Relaxed structures from a DFT study of gaseous MoI3; name: molybdenum triiodide

They can include metastable forms and fragments. An ion may have rearranged or come apart. Learned potentials proposed many of the starting structures.

The cation of MoI3 (3 I and 1 Mo atoms, charge +1, triplet), relaxed in ωB97X-D3(BJ):
4
pbc="F F F"
Mo 0.297 -0.072 0.094
I -0.088 -0.463 -2.327
I 0.551 2.308 0.696
I -0.761 -1.773 1.537

The anion of MoI3 (3 I and 1 Mo atoms, charge -1, quintet), relaxed in ωB97X-D3(BJ):
4
pbc="F F F"
Mo 0.056 0.018 0.278
I -0.474 -0.162 -2.308
I 2.02 1.837 0.506
I -1.602 -1.693 1.523
